Relaxed structures from a DFT study of an O vacancy near the interface of SiO2 on GaN(1-100)

They can include metastable forms and reference structures, such as a clean host or a free molecule. Learned potentials proposed many of the starting structures, and made any amorphous part.

A periodic cell (Ga160H8N160O139Si70, charge +1, net moment 1 μB), relaxed in HSE06:
537
Lattice="12.7344 10.3688 0 -12.7344 10.3688 0 -0.7418 0.9081 25.2844" pbc="T T T"
N -1.836 4.699 0.429
N -1.854 15.067 0.407
Ga -1.817 2.727 0.6
N 4.568 4.847 0.609
Ga 1.401 8.049 0.602
N -1.897 9.887 0.635
N -11.249 10.004 0.606
N 1.467 10.05 0.598
Ga -1.847 13.095 0.577
Ga -8.159 13.156 0.601
N 4.559 15.406 0.565
Ga 1.369 18.4 0.627
Ga 1.431 2.771 0.685
N -5.027 4.627 0.693
N 1.401 4.725 0.668
Ga -1.786 7.933 0.666
Ga 7.724 8.03 0.678
N 10.858 9.886 0.656
Ga 1.378 13.153 0.679
N -5.036 14.943 0.668
N 1.368 15.103 0.665
Ga -1.815 18.299 0.65
Ga -4.937 7.992 0.767
Ga 4.555 8.06 0.777
N 4.624 10.034 0.795
Ga 4.587 13.307 0.754
N -8.111 9.783 0.948
N -5.056 9.95 0.928
N 7.698 10.013 0.882
Ga -5.08 13.015 0.857
Ga 7.745 13.072 0.914
Ga -8.162 7.905 1.291
Ga -0.21 0.231 1.504
Ga -0.235 5.419 1.475
Ga -0.221 10.6 1.492
Ga -3.423 15.718 1.522
Ga -0.28 15.781 1.47
N -0.207 2.176 1.564
Ga -3.376 5.354 1.563
Ga 6.149 5.408 1.626
Ga 2.982 5.47 1.58
N -0.17 7.375 1.591
N -3.391 12.509 1.649
N -0.246 12.551 1.564
Ga 2.912 15.791 1.624
N -3.407 17.674 1.604
N -0.194 17.736 1.59
Ga -6.533 5.381 1.694
N -3.35 7.297 1.675
N 2.928 7.423 1.654
N 6.158 7.368 1.667
Ga -9.735 10.62 1.706
Ga -3.398 10.567 1.719
Ga 9.346 10.584 1.718
Ga 2.997 10.667 1.673
N -9.739 12.55 1.673
N 9.405 12.531 1.719
N 2.991 12.643 1.657
N 2.851 17.716 1.745
N -6.471 7.302 1.81
Ga -6.601 10.619 1.842
Ga 6.142 10.658 1.81
N -6.675 12.535 1.803
N 6.103 12.622 1.796
N -0.224 4.78 3.348
N -0.236 15.147 3.343
Ga -0.212 2.817 3.412
N -3.382 4.764 3.426
N 2.974 4.799 3.42
Ga -0.19 8 3.428
N -0.209 9.966 3.367
Ga -0.236 13.183 3.408
N -3.395 15.133 3.392
N 2.97 15.158 3.45
Ga -0.217 18.367 3.432
N -0.2 20.33 3.374
Ga -3.358 2.812 3.521
Ga 2.983 2.842 3.482
Ga -3.357 7.965 3.503
Ga 2.948 8.024 3.484
Ga 6.157 7.998 3.502
Ga 9.341 7.963 3.451
N -3.385 9.924 3.522
N 9.353 9.923 3.514
N -9.77 9.957 3.516
N 2.969 9.99 3.477
Ga -3.393 13.18 3.471
Ga 2.967 13.204 3.505
N 6.153 15.147 3.518
N -6.586 15.16 3.469
Ga -6.519 7.996 3.637
N -6.583 9.936 3.626
N 6.15 9.958 3.58
Ga -6.61 13.211 3.57
Ga 6.151 13.201 3.604
Ga 2.898 18.381 3.588
Ga 1.363 5.421 4.336
Ga -1.804 15.776 4.335
N -1.765 2.173 4.403
N 1.366 2.201 4.373
Ga -4.952 5.404 4.412
Ga -1.777 5.411 4.354
Ga 4.548 5.438 4.387
N -8.193 7.375 4.436
N -1.754 7.361 4.405
N 1.37 7.376 4.406
N 4.543 7.387 4.41
N 7.757 7.361 4.404
Ga -11.383 10.618 4.381
Ga -1.772 10.587 4.377
Ga 1.353 10.609 4.363
Ga 4.542 10.605 4.449
Ga 7.771 10.586 4.444
Ga 10.963 10.584 4.378
N -1.798 12.546 4.377
N 7.777 12.546 4.439
N -4.975 12.554 4.42
N 1.35 12.567 4.366
Ga -4.976 15.781 4.372
Ga 1.336 15.776 4.352
Ga 4.547 15.794 4.418
N -1.791 17.728 4.378
N 1.324 17.728 4.443
N -4.929 7.348 4.476
Ga -8.193 10.608 4.474
Ga -4.962 10.6 4.46
N -8.2 12.558 4.456
N 4.538 12.56 4.45
Ga -1.786 2.822 6.236
Ga 1.369 2.832 6.215
N -4.965 4.773 6.244
N -1.79 4.778 6.202
N 1.369 4.788 6.188
N 4.561 4.793 6.226
Ga -1.764 8.003 6.248
Ga 1.379 8.011 6.247
Ga 7.758 8.001 6.247
N -11.365 9.967 6.216
N -1.781 9.959 6.217
N 1.372 9.969 6.202
N 10.955 9.955 6.216
Ga -1.802 13.191 6.216
Ga 1.362 13.192 6.215
N -1.8 15.148 6.185
N 1.362 15.148 6.194
N -4.973 15.15 6.214
N 4.56 15.155 6.245
Ga -1.784 18.369 6.229
Ga -8.188 8.011 6.293
Ga -4.955 8.007 6.302
Ga 4.55 8.009 6.258
N -8.188 9.959 6.283
N -4.971 9.958 6.28
N 4.549 9.961 6.262
N 7.762 9.955 6.264
Ga -8.181 13.208 6.268
Ga -4.971 13.197 6.252
Ga 4.555 13.199 6.273
Ga 7.772 13.187 6.272
Ga 1.358 18.382 6.277
Ga 2.956 5.429 7.135
N -9.781 12.561 7.145
N -0.221 12.555 7.14
N 2.951 12.557 7.141
Ga -6.568 15.791 7.142
Ga -3.38 15.783 7.143
Ga -0.223 15.786 7.145
Ga 2.949 15.791 7.143
N -3.372 17.736 7.147
N -0.209 2.188 7.155
Ga -3.366 5.412 7.163
Ga -0.208 5.421 7.151
N -6.582 7.371 7.176
N -3.349 7.365 7.177
N -0.186 7.374 7.207
N 2.959 7.381 7.197
N 6.151 7.373 7.157
Ga -9.786 10.607 7.169
Ga -6.58 10.605 7.168
Ga -3.365 10.603 7.159
Ga -0.202 10.599 7.152
Ga 2.952 10.601 7.157
Ga 6.154 10.598 7.155
Ga 9.367 10.597 7.152
N -6.57 12.562 7.155
N -3.38 12.559 7.167
N 6.165 12.557 7.159
N 9.364 12.554 7.179
Ga 6.169 15.787 7.157
N -0.211 17.739 7.207
N 2.949 17.745 7.207
Ga -0.206 20.97 7.16
Ga -0.216 2.832 8.985
N -3.371 4.779 9.001
N -0.214 4.79 8.995
N 2.958 4.794 8.969
Ga -6.589 8.013 9.018
Ga -3.351 8.013 9.004
Ga 6.149 8.011 8.998
N -9.776 9.966 8.993
N -6.586 9.963 8.986
N -3.375 9.969 8.989
N -0.199 9.961 8.983
N 2.961 9.967 8.984
N 6.152 9.962 8.975
N 9.362 9.968 8.983
Ga -9.77 13.204 8.968
Ga -6.564 13.207 8.985
Ga -3.387 13.2 9.01
Ga -0.221 13.198 8.973
Ga 2.965 13.198 8.969
Ga 6.172 13.203 8.991
Ga 9.353 13.197 9.024
N -3.377 15.15 8.984
N -6.559 15.16 8.982
N -0.219 15.155 8.985
N 2.957 15.156 8.969
N 6.174 15.157 8.989
Ga -3.36 18.38 8.98
N -0.2 20.33 8.99
Ga -0.171 8.012 9.062
Ga 2.962 8.021 9.055
Ga -0.182 18.381 9.061
Ga 2.957 18.389 9.068
N -1.791 2.2 9.948
N 1.376 2.177 9.865
Ga -4.962 5.403 9.931
Ga 4.565 5.44 9.869
Ga 1.377 5.454 9.914
N -4.965 7.357 9.863
N 7.769 7.357 9.852
Ga -11.352 10.579 9.94
Ga -8.182 10.592 9.91
Ga -4.992 10.623 9.873
Ga -1.781 10.607 9.906
Ga 1.383 10.576 9.932
Ga 4.557 10.59 9.901
Ga 7.745 10.62 9.867
Ga 10.952 10.607 9.91
N 1.371 12.542 9.856
N -8.164 12.553 9.862
N -4.988 12.579 9.94
N -1.796 12.567 9.933
N 4.573 12.551 9.864
N 7.748 12.576 9.947
Ga -4.96 15.773 9.927
Ga -1.803 15.777 9.946
Ga 1.373 15.816 9.904
Ga 4.561 15.803 9.874
N -1.782 17.732 9.947
Ga -1.797 5.409 9.961
N -8.183 7.386 9.986
N -1.769 7.364 9.961
N 4.557 7.39 9.973
N 1.409 7.399 10.082
N 1.401 17.762 10.078
Ga 1.388 2.875 11.643
Ga -4.96 8.04 11.647
Ga 7.782 8.033 11.637
Ga 1.384 13.231 11.638
N 1.367 4.839 11.727
N 4.57 4.809 11.672
N -8.202 9.957 11.728
N -5.01 9.983 11.67
N -1.777 9.957 11.72
N 4.543 9.961 11.72
N 7.733 9.978 11.663
N 10.959 9.954 11.724
Ga -8.173 13.22 11.66
Ga 4.569 13.209 11.667
N 1.369 15.193 11.709
N 4.569 15.165 11.672
Ga -1.778 2.848 11.792
N -4.948 4.775 11.782
N -1.826 4.799 11.818
Ga -1.766 8.009 11.783
Ga 4.586 8.027 11.838
N -11.339 9.929 11.76
N 1.389 9.935 11.755
Ga -5.011 13.204 11.802
Ga -1.785 13.215 11.774
Ga 7.727 13.202 11.81
N -4.936 15.146 11.787
N -1.822 15.162 11.797
Ga -1.772 18.373 11.768
Ga -8.159 8.021 11.856
Ga 1.419 8.017 12.021
Ga 1.416 18.378 12.018
N -9.772 12.608 12.524
N 2.963 12.592 12.515
N -0.142 2.147 12.626
N -6.481 7.335 12.613
N 6.26 7.335 12.601
N -3.411 7.435 12.644
Ga -3.402 10.583 12.586
Ga 9.333 10.582 12.586
N -3.39 12.516 12.631
N -0.158 12.518 12.62
N 9.349 12.516 12.644
Ga -6.576 15.749 12.642
Ga 6.152 15.747 12.645
Ga 2.991 15.765 12.647
N -3.407 17.791 12.642
Ga 2.998 5.426 12.654
Ga -6.598 10.549 12.661
Ga 6.147 10.545 12.656
Ga -9.768 10.623 12.721
Ga -0.196 10.55 12.691
Ga 2.97 10.613 12.709
N -6.633 12.513 12.708
N 6.112 12.507 12.729
Ga -0.205 15.734 12.736
Ga -0.191 20.913 12.697
Ga -0.208 5.372 12.764
Ga -3.407 5.457 12.796
Ga -3.383 15.81 12.81
N -0.232 7.329 12.924
N -0.239 17.685 12.892
N 3.114 7.387 13.099
N 3.102 17.716 13.113
H -3.364 12.786 13.614
H 9.363 12.78 13.63
O 2.916 4.469 14.157
Si 6.387 7.968 14.245
O -6.654 9.541 14.181
O 6.115 9.538 14.176
O -3.558 9.78 14.182
O 9.168 9.775 14.181
H -9.85 10.3 14.204
H 2.887 10.272 14.19
Si 0.06 13.143 14.246
Si 2.917 13.223 14.16
Si -9.809 13.253 14.164
O -0.151 14.723 14.242
O -6.715 14.779 14.169
O 2.911 14.807 14.152
O 5.985 14.78 14.169
Si -3.508 18.551 14.247
Si 0.074 2.761 14.26
O -0.207 4.332 14.261
Si -6.363 7.974 14.257
Si -3.515 8.187 14.253
O -0.234 9.629 14.267
Si -6.953 13.211 14.314
Si 5.779 13.211 14.333
O -0.201 19.963 14.259
Si -0.584 8.093 14.527
Si -0.575 18.431 14.498
O -3.46 5.156 14.589
O -3.25 15.422 14.592
O 1.548 2.339 14.81
O -8.434 12.736 14.814
O 1.527 12.668 14.777
O 4.297 12.708 14.812
O -7.515 7.075 14.95
O 5.22 7.086 14.933
Si 3.653 7.52 14.881
O -4.907 7.637 14.898
O 7.84 7.602 14.881
O -2.128 7.757 14.938
Si 3.636 17.811 14.895
O -2.12 18.128 14.927
O -0.974 1.868 15.086
O -1.06 12.351 15.092
O -6.038 12.518 15.412
O 6.709 12.592 15.471
O -9.07 8.894 15.657
O 3.739 8.952 15.683
O 0.167 17.719 15.735
O 2.847 6.506 15.836
O 0.159 7.436 15.791
O 2.889 16.782 15.893
Si -3.506 4.727 16.13
Si -3.361 15.121 16.167
O -2.654 3.369 16.263
Si -1.508 2.31 16.532
O -4.8 14.491 16.497
O -4.973 4.282 16.637
Si -1.317 12.752 16.632
O -2.287 14.011 16.645
Si -5.437 13.063 16.801
Si 7.157 13.188 16.905
O -4.452 11.843 17.107
Si -8.862 9.189 17.247
O -2.989 5.748 17.269
Si 3.918 9.212 17.291
O 10.645 11.384 17.288
O 0.093 13.157 17.299
O -3.191 16.309 17.251
Si 0.088 17.948 17.349
O -0.321 3.007 17.366
Si 0.106 7.626 17.411
O -1.911 11.489 17.441
O 8.084 11.985 17.396
Si 2.808 6.472 17.467
Si 2.772 16.799 17.522
O 0.422 19.516 17.522
O 0.386 9.204 17.641
O -9.945 10.346 17.583
O 2.792 10.326 17.63
O 1.274 6.636 17.947
O 1.22 16.957 17.942
O -9.171 7.771 17.976
O 3.656 7.757 17.961
O -7.465 9.644 17.955
O 5.285 9.691 18.044
O -6.414 13.316 18.045
O 3.475 5.163 18.13
O 6.064 13.429 18.057
O -1.235 7.288 18.227
Si -3.349 11.446 18.172
Si 9.346 11.54 18.239
O -1.269 17.684 18.158
O 3.383 15.519 18.296
Si -11.328 10.076 18.374
Si 1.458 10.037 18.501
Si -2.587 6.504 18.629
Si -2.646 16.973 18.612
O -3.638 9.986 18.715
Si 0.378 2.631 18.768
O -12.044 11.43 18.787
O 1.708 3.469 18.897
O 9.051 10.153 18.928
Si 0.427 12.929 18.861
O -3.797 7.477 19.082
O 0.871 11.402 19.093
O -3.788 17.985 19.137
Si 3.114 4.081 19.285
O -3.387 12.561 19.347
O 9.643 12.728 19.293
O 1.55 13.956 19.305
O -8.539 13.271 19.415
Si -7.09 9.863 19.54
Si -6.966 12.952 19.506
Si 5.622 13.006 19.543
O 4.025 13.197 19.511
Si 3.036 14.461 19.486
Si 5.633 9.929 19.637
O 1.884 9.056 19.686
O -10.951 9.258 19.697
O -0.859 13.306 19.735
Si -4.155 8.888 19.761
O -6.704 11.4 19.808
Si 8.569 8.979 19.894
O 6.013 11.484 19.863
O -2.33 16.032 19.919
O -0.593 2.987 19.996
O -2.314 5.599 19.969
O -5.771 9.002 19.956
O 6.955 9.082 20.097
Si -2.197 12.768 20.424
Si -2.018 2.437 20.498
O -8.392 9.565 20.49
O 4.328 9.631 20.569
O 3.014 4.75 20.749
Si -9.826 8.838 20.736
O -6.271 13.764 20.731
O 6.289 13.918 20.719
O 3.227 17.64 20.67
Si 2.94 8.823 20.862
O 3.374 7.291 20.952
O -1.864 11.305 20.988
O 10.935 11.297 21.001
O 3.157 15.11 20.966
O -3.311 9.094 21.146
O -4.596 15.76 21.131
O -4.583 5.333 21.231
O 5.471 16.363 21.242
O 5.433 5.729 21.253
O 9.466 9.112 21.261
Si -2.999 15.489 21.297
Si -2.975 5.08 21.36
O -2.631 3.505 21.537
Si 3.836 5.886 21.521
O -2.7 13.902 21.451
Si -6.03 15.137 21.541
Si 3.865 16.439 21.49
Si 6.633 15.252 21.55
O -0.698 9.003 21.782
Si -2.051 9.914 21.777
O -0.622 19.359 21.812
Si -1.972 20.291 21.825
O -10.577 9.102 22.149
O 2.044 9.176 22.151
O -2.368 5.769 22.729
O -2.415 16.146 22.696
Si 0.563 9.3 22.791
Si 0.662 19.638 22.788
O 3.441 5.778 23.102
O -12.287 10.86 23.11
O 0.282 10.88 23.136
O 3.44 16.669 23.067
O -5.936 15.014 23.17
O 6.554 15.136 23.18
O -2.301 10.399 23.294
O 10.598 10.432 23.346
O 8.242 11.046 23.824
O 2.624 11.307 23.827
O -4.452 6.577 23.938
O -7.305 10.666 23.91
O -4.586 11.14 23.856
O 5.438 11.128 23.869
O -9.973 11.215 23.946
O -4.467 17.02 23.972
Si -2.847 6.458 24.119
O 5.62 6.779 24.071
Si -2.862 16.842 24.097
O -7.047 6.99 24.16
O 0.54 8.439 24.153
Si -5.825 16.223 24.234
O 0.704 18.788 24.166
Si -5.851 5.908 24.263
Si 4.029 6.618 24.348
Si -3.026 11.408 24.283
Si 9.771 11.404 24.297
Si -11.55 11.621 24.295
Si 1.087 11.671 24.255
O -2.671 12.969 24.349
O -2.614 2.595 24.377
O 0.917 2.816 24.371
O -2.303 7.919 24.391
H 6.991 8.753 24.445
O 0.771 13.233 24.356
Si 4.107 17.293 24.369
O -2.252 18.281 24.378
O 3.503 8.113 24.487
H -5.544 8.711 24.544
Si -8.757 10.372 24.523
Si 6.882 11.563 24.521
Si 4.031 11.71 24.476
O 4.073 13.311 24.513
O -8.96 8.607 24.598
Si -5.99 11.435 24.565
O -6.278 12.989 24.642
O 6.998 13.138 24.623
H 0.692 5.966 24.986
H 0.671 16.351 24.987
